Relaxed surfaces of ZnSbAlTe (Pmm2)

Miller indices refer to the conventional cell with roughly a = 4.3 Å, b = 4.3 Å, c = 6.1 Å. A slab's termination, or an adsorbate's site, needn't be the most stable one. Unless it was free, the lattice is the bulk crystal's, which may come from another functional.

A (012) slab (6 Al, 6 Sb, 6 Te and 6 Zn atoms), relaxed in r2SCAN+rVV10 with the first 8 atoms held:
24
Lattice="4.3342 0 0 0 10.6267 0 0 0 28.0344" pbc="T T F"
Sb 0 8.108 12.128
Zn 0 0.059 12.24
Al 2.167 7.259 13.343
Te 2.167 4.555 13.412
Sb 0 1.053 14.622
Zn 0 3.631 14.735
Al 2.167 0.204 15.837
Te 2.167 8.126 15.906
Sb 0 0.66 6.797
Zn 0 2.831 7.977
Al 2.167 10.615 8.216
Te 2.167 7.996 8.312
Zn 0 7.329 9.605
Sb 0 4.65 9.735
Te 2.167 0.961 10.909
Al 2.167 3.637 10.852
Sb 0 4.612 17.143
Zn 0 7.208 17.211
Te 2.167 1.153 18.436
Al 2.167 3.94 18.472
Zn 0 10.58 19.191
Sb 0 8.132 19.786
Al 2.167 6.813 20.343
Te 2.167 4.41 21.044
